Relaxed structures from a DFT study of Tl on Al's site at the prismatic stacking fault on (11-20) in AlN (P63mc)

They can include metastable forms and reference structures, such as a clean host or a free molecule. Learned potentials proposed many of the starting structures, and made any amorphous part.

A guest at one site (Al119N120Tl), relaxed in r2SCAN:
240
Lattice="9.9579 0 0 0 10.7633 0 -2.4895 0 23.4933" pbc="T T T"
Tl -0.005 0.899 0.718
N 3.068 0.899 0.718
Al 4.992 0.897 0.718
N 7.771 0.899 0.718
N 0.593 4.473 0.718
Al 2.497 4.489 0.718
N 5.584 4.486 0.718
Al 7.482 4.481 0.718
Al 0.014 6.272 0.718
N 3.086 6.285 0.718
Al 4.988 6.279 0.718
N 8.071 6.276 0.718
N 0.688 9.617 0.718
Al 2.552 9.826 0.718
N 5.521 9.838 0.718
Al 7.408 9.83 0.718
Al 2.552 1.814 2.31
N 5.521 1.806 2.299
Al 7.408 1.812 2.306
Al 0.01 3.632 2.313
N 3.099 3.618 2.278
Al 4.983 3.61 2.28
N 8.063 3.586 2.28
N 0.598 7.135 2.296
Al 2.498 7.167 2.283
N 5.582 7.166 2.277
Al 7.479 7.167 2.276
Al 0.009 8.917 2.297
N 3.099 8.956 2.299
Al 4.983 8.954 2.291
N 8.063 8.968 2.269
N 0.689 1.915 2.493
N 8.063 0.904 3.83
Al 2.497 4.493 3.84
N 5.582 4.487 3.838
Al 7.478 4.489 3.839
N 3.094 6.282 3.84
Al 4.991 6.278 3.836
N 8.065 6.283 3.836
N 0.592 9.865 3.831
Al 2.498 9.865 3.837
N 5.585 9.863 3.833
Al 7.481 9.868 3.829
Al 0.009 0.903 3.892
N 3.099 0.887 3.858
Al 4.983 0.89 3.852
N 0.599 4.509 3.866
Al 0.006 6.28 3.856
N 0.599 1.792 5.437
Al 2.497 1.795 5.4
N 5.582 1.792 5.396
Al 7.479 1.798 5.395
Al 0.013 3.586 5.402
N 3.088 3.589 5.39
Al 4.989 3.585 5.388
N 8.069 3.591 5.391
N 0.6 7.182 5.399
Al 2.501 7.18 5.39
N 5.579 7.176 5.389
Al 7.477 7.182 5.388
Al 0.011 8.971 5.395
N 3.088 8.973 5.393
Al 4.989 8.968 5.388
N 8.069 8.976 5.386
Al 4.988 0.887 6.943
N 8.066 0.904 6.946
Al 2.498 4.495 6.94
N 5.579 4.478 6.94
Al 7.477 4.496 6.938
Al 0.009 6.271 6.943
N 3.09 6.287 6.941
Al 4.987 6.269 6.937
N 8.068 6.288 6.939
N 0.6 9.86 6.947
Al 2.499 9.878 6.941
N 5.579 9.859 6.94
Al 7.476 9.877 6.937
Al 0.006 0.886 6.965
N 3.092 0.904 6.95
N 0.6 4.482 6.95
N 0.609 1.788 8.506
Al 2.5 1.817 8.501
N 5.587 1.787 8.492
Al 7.477 1.817 8.498
Al 0.01 3.568 8.501
N 3.098 3.597 8.49
Al 4.989 3.567 8.495
N 8.076 3.597 8.489
N 0.608 7.168 8.493
Al 2.5 7.198 8.496
N 5.587 7.168 8.488
Al 7.478 7.198 8.494
Al 0.01 8.947 8.499
Al 4.989 8.948 8.495
N 3.098 8.978 8.491
N 8.076 8.978 8.488
Al 0.016 0.894 10.021
Al 4.996 0.893 10.014
N 3.102 0.959 10.017
N 8.079 0.959 10.014
N 0.611 4.424 10.017
N 5.59 4.424 10.013
Al 2.507 4.489 10.014
Al 7.485 4.49 10.012
Al 0.017 6.276 10.015
N 3.101 6.342 10.014
Al 4.996 6.276 10.012
N 8.079 6.343 10.013
N 0.611 9.803 10.016
N 5.59 9.803 10.013
Al 2.506 9.869 10.014
Al 7.485 9.869 10.012
Al 2.507 0.892 11.817
Al 7.484 0.893 11.814
N 0.612 0.957 11.818
N 5.59 0.959 11.815
N 3.101 4.423 11.815
N 8.079 4.423 11.813
Al 0.017 4.49 11.817
Al 4.996 4.489 11.815
N 0.611 6.343 11.816
Al 2.507 6.276 11.816
N 5.59 6.343 11.814
Al 7.485 6.276 11.814
N 3.101 9.802 11.816
N 8.079 9.803 11.813
Al 0.017 9.868 11.817
Al 4.996 9.869 11.815
Al 0.01 1.816 13.332
N 3.098 1.786 13.338
Al 4.988 1.816 13.331
N 8.077 1.787 13.333
N 0.608 3.596 13.339
Al 2.5 3.566 13.333
N 5.587 3.596 13.338
Al 7.478 3.566 13.33
Al 0.01 7.198 13.334
N 3.098 7.167 13.34
Al 4.989 7.198 13.333
N 8.076 7.168 13.338
Al 2.5 8.947 13.334
Al 7.478 8.947 13.331
N 0.608 8.977 13.34
N 5.587 8.977 13.339
N 0.601 0.904 14.884
Al 2.498 0.887 14.888
N 5.578 0.904 14.884
Al 7.476 0.887 14.88
Al 0.009 4.495 14.888
N 3.089 4.478 14.886
Al 4.987 4.495 14.888
N 8.069 4.479 14.882
N 0.6 6.286 14.887
Al 2.498 6.269 14.89
N 5.579 6.286 14.886
Al 7.477 6.269 14.887
Al 0.009 9.877 14.889
N 3.089 9.859 14.887
Al 4.987 9.876 14.889
N 8.068 9.859 14.883
Al 0.011 1.797 16.433
N 3.09 1.793 16.433
Al 4.988 1.798 16.434
N 8.069 1.794 16.42
N 0.6 3.59 16.436
Al 2.5 3.586 16.438
N 5.579 3.591 16.436
Al 7.479 3.587 16.432
Al 0.01 7.178 16.437
N 3.089 7.174 16.437
Al 4.989 7.178 16.438
N 8.069 7.174 16.432
N 0.6 8.971 16.435
Al 2.499 8.967 16.438
N 5.579 8.971 16.437
Al 7.479 8.966 16.434
N 0.603 0.897 17.981
Al 2.5 0.896 17.984
N 5.577 0.896 17.984
Al 7.476 0.895 17.963
N -1.889 4.488 17.98
Al 0.01 4.487 17.988
N 3.089 4.485 17.99
Al 4.989 4.487 17.989
N 0.6 6.279 17.989
Al 2.499 6.278 17.99
N 5.579 6.281 17.991
Al 7.479 6.28 17.984
N -1.89 9.867 17.983
Al 0.011 9.869 17.986
N 3.089 9.866 17.99
Al 4.988 9.867 17.989
N -1.891 1.795 19.494
Al 0.007 1.792 19.53
N 3.093 1.795 19.535
Al 4.989 1.796 19.535
N 0.599 3.586 19.541
Al 2.499 3.587 19.542
N 5.58 3.588 19.54
Al 7.481 3.588 19.528
N -1.889 7.185 19.532
Al 0.011 7.178 19.54
N 3.089 7.178 19.542
Al 4.987 7.18 19.541
N 0.599 8.971 19.538
Al 2.499 8.97 19.542
N 5.58 8.973 19.544
Al 7.479 8.973 19.535
Al 7.477 0.904 21.038
N 0.61 0.886 21.072
Al 2.494 0.89 21.078
N 5.574 0.903 21.099
N -1.89 4.509 21.064
Al 0.008 4.492 21.09
N 3.093 4.488 21.092
Al 4.989 4.488 21.09
N 0.604 6.281 21.09
Al 2.501 6.279 21.093
N 5.576 6.282 21.093
Al 7.475 6.281 21.074
N -1.897 9.866 21.099
Al 0.008 9.864 21.093
N 3.095 9.864 21.097
Al 4.992 9.867 21.101
N -1.801 1.915 22.437
Al 0.063 1.814 22.619
N 3.032 1.807 22.631
Al 4.918 1.812 22.623
Al 2.494 3.61 22.65
N 5.574 3.586 22.649
Al 7.478 3.632 22.616
N -1.891 7.135 22.634
Al 0.008 7.167 22.646
Al 7.478 8.917 22.632
N 0.609 8.955 22.631
Al 2.493 8.955 22.639
N 0.609 3.618 22.652
N 3.092 7.166 22.653
Al 4.989 7.167 22.654
N 5.574 8.968 22.66

A guest at one site (Al119N120Tl), relaxed in r2SCAN:
240
Lattice="9.9579 0 0 0 10.7633 0 -2.4895 0 23.4933" pbc="T T T"
Al 4.989 0.845 0.744
Al 0.004 0.882 0.738
N 3.085 0.896 0.716
N 8.078 0.883 0.746
N 0.543 4.497 0.745
Al 0.005 6.301 0.727
N 3.085 6.277 0.727
N 8.078 6.309 0.725
N 5.578 9.826 0.742
N 0.603 9.857 0.724
Al 2.5 9.858 0.723
Al 7.477 9.858 0.73
Al 2.429 4.503 0.753
Al 7.532 4.505 0.757
Al 4.989 6.323 0.76
N 5.668 4.606 0.939
N 0.606 1.791 2.28
Al 2.503 1.795 2.276
N 5.572 1.794 2.278
Al 7.477 1.792 2.283
Al 0.005 3.581 2.299
N 3.085 3.594 2.278
Al 4.988 3.595 2.338
N 8.079 3.577 2.305
N 0.604 7.178 2.285
Al 2.5 7.179 2.286
N 5.579 7.2 2.313
Al 7.477 7.183 2.287
Al 0.012 8.97 2.283
N 3.087 8.973 2.283
Al 4.985 8.972 2.303
N 8.073 8.972 2.287
Al 0.01 0.897 3.835
N 3.091 0.901 3.832
Al 4.99 0.9 3.842
N 8.068 0.899 3.838
N 0.604 4.485 3.842
Al 2.5 4.487 3.842
Al 7.476 4.484 3.847
Al 0.01 6.277 3.835
N 3.091 6.28 3.836
Al 4.992 6.278 3.849
N 8.068 6.278 3.835
N 0.6 9.868 3.835
Al 2.498 9.871 3.835
N 5.58 9.875 3.844
Al 7.48 9.87 3.837
N 5.578 4.485 3.882
N 0.6 1.792 5.388
Al 2.499 1.797 5.387
N 5.579 1.793 5.395
Al 7.48 1.798 5.391
Al 0.011 3.586 5.392
N 3.088 3.589 5.394
Al 4.987 3.584 5.414
N 8.071 3.59 5.398
N 0.6 7.174 5.388
Al 2.5 7.18 5.387
N 5.58 7.178 5.398
Al 7.479 7.179 5.389
Al 0.01 8.968 5.386
N 3.09 8.974 5.387
Al 4.99 8.97 5.392
N 8.069 8.972 5.389
Al 0.009 0.887 6.936
N 3.09 0.904 6.938
Al 4.988 0.886 6.94
N 8.069 0.904 6.941
N 0.6 4.479 6.942
Al 2.497 4.496 6.94
Al 7.478 4.496 6.942
Al 0.009 6.27 6.936
N 3.09 6.287 6.939
Al 4.988 6.27 6.942
N 8.069 6.287 6.94
N 0.6 9.859 6.938
Al 2.498 9.877 6.936
N 5.58 9.86 6.943
Al 7.478 9.877 6.937
N 5.58 4.48 6.956
N 0.608 1.786 8.487
Al 2.5 1.816 8.493
N 5.587 1.786 8.49
Al 7.479 1.816 8.495
Al 0.01 3.566 8.495
N 3.098 3.596 8.488
Al 4.989 3.565 8.502
N 8.078 3.596 8.491
N 0.608 7.168 8.486
Al 2.5 7.199 8.492
N 5.588 7.169 8.491
Al 7.479 7.199 8.494
Al 0.01 8.948 8.493
Al 4.99 8.948 8.495
N 3.098 8.978 8.486
N 8.077 8.978 8.487
Al 0.017 0.894 10.01
Al 4.996 0.893 10.012
N 3.101 0.959 10.01
N 8.08 0.959 10.012
N 0.611 4.423 10.011
N 5.591 4.422 10.016
Al 2.506 4.49 10.009
Al 7.486 4.489 10.012
Al 0.017 6.277 10.01
N 3.101 6.343 10.01
Al 4.997 6.276 10.012
N 8.08 6.342 10.012
N 0.611 9.804 10.011
N 5.591 9.803 10.013
Al 2.507 9.87 10.009
Al 7.486 9.87 10.011
Al 2.507 0.893 11.811
Al 7.486 0.893 11.814
N 0.611 0.959 11.812
N 5.591 0.959 11.812
N 3.101 4.422 11.807
N 8.08 4.423 11.812
Al 0.017 4.489 11.812
Al 4.996 4.489 11.814
N 0.611 6.343 11.812
Al 2.507 6.276 11.811
N 5.591 6.342 11.813
Al 7.486 6.276 11.814
N 3.101 9.804 11.81
N 8.08 9.803 11.813
Al 0.017 9.87 11.813
Al 4.997 9.869 11.814
Al 0.01 1.816 13.33
N 3.098 1.786 13.334
Al 4.99 1.816 13.33
N 8.077 1.786 13.337
N 0.608 3.596 13.334
Al 2.499 3.565 13.322
N 5.588 3.595 13.334
Al 7.479 3.566 13.329
Al 0.01 7.199 13.33
N 3.098 7.169 13.333
Al 4.989 7.199 13.33
N 8.077 7.168 13.337
Al 2.5 8.948 13.328
Al 7.479 8.948 13.331
N 0.608 8.978 13.337
N 5.588 8.978 13.337
N 0.6 0.904 14.884
Al 2.498 0.886 14.883
N 5.58 0.904 14.883
Al 7.477 0.887 14.887
Al 0.008 4.496 14.883
N 3.091 4.48 14.867
Al 4.988 4.496 14.882
N 8.069 4.479 14.881
N 0.6 6.287 14.884
Al 2.499 6.27 14.881
N 5.58 6.287 14.884
Al 7.477 6.27 14.887
Al 0.009 9.877 14.887
N 3.09 9.86 14.88
Al 4.988 9.877 14.887
N 8.069 9.859 14.885
Al 0.01 1.797 16.436
N 3.09 1.793 16.428
Al 4.991 1.798 16.433
N 8.069 1.792 16.435
N 0.599 3.589 16.429
Al 2.498 3.584 16.41
N 5.582 3.59 16.426
Al 7.48 3.586 16.431
Al 0.011 7.18 16.436
N 3.09 7.178 16.425
Al 4.99 7.179 16.435
N 8.069 7.174 16.436
N 0.6 8.974 16.436
Al 2.501 8.97 16.431
N 5.58 8.972 16.435
Al 7.479 8.968 16.437
N 3.089 4.485 17.941
N 0.601 0.901 17.991
Al 2.5 0.9 17.982
N 5.578 0.899 17.985
Al 7.478 0.897 17.989
N -1.886 4.485 17.982
Al 0.011 4.487 17.981
Al 4.987 4.484 17.977
N 0.601 6.28 17.987
Al 2.502 6.278 17.975
N 5.578 6.278 17.989
Al 7.478 6.277 17.989
N -1.889 9.868 17.989
Al 0.009 9.871 17.988
N 3.09 9.875 17.979
Al 4.991 9.87 17.987
N -1.883 1.791 19.543
Al 0.013 1.795 19.548
N 3.082 1.794 19.545
Al 4.988 1.792 19.54
N 0.595 3.594 19.546
Al 2.499 3.595 19.485
N 5.589 3.577 19.519
Al 7.473 3.581 19.525
N -1.886 7.178 19.538
Al 0.01 7.179 19.537
N 3.089 7.2 19.51
Al 4.987 7.183 19.537
N 0.597 8.973 19.54
Al 2.496 8.972 19.521
N 5.584 8.972 19.537
Al 7.481 8.97 19.54
N 3.179 4.606 20.884
Al 2.499 0.845 21.079
N 0.595 0.896 21.107
N 5.589 0.883 21.078
Al 7.473 0.882 21.085
N -1.947 4.497 21.078
Al -0.06 4.503 21.07
Al 5.042 4.505 21.066
N 0.595 6.277 21.096
Al 2.5 6.323 21.063
N 5.589 6.309 21.099
Al 7.473 6.301 21.097
N 3.088 9.826 21.081
N -1.886 9.857 21.1
Al 0.011 9.858 21.1
Al 4.988 9.858 21.093
N 3.178 1.544 22.658
N -1.947 1.765 22.658
Al -0.06 1.758 22.658
Al 5.042 1.754 22.658
N 0.303 3.589 22.658
Tl 2.485 3.59 22.658
N 5.558 3.589 22.658
Al 7.482 3.588 22.658
N -1.884 7.177 22.658
Al 0.014 7.172 22.658
N 3.083 7.163 22.658
Al 4.987 7.18 22.658
N 0.603 8.967 22.658
Al 2.504 8.963 22.658
N 5.576 8.976 22.658
Al 7.478 8.97 22.658
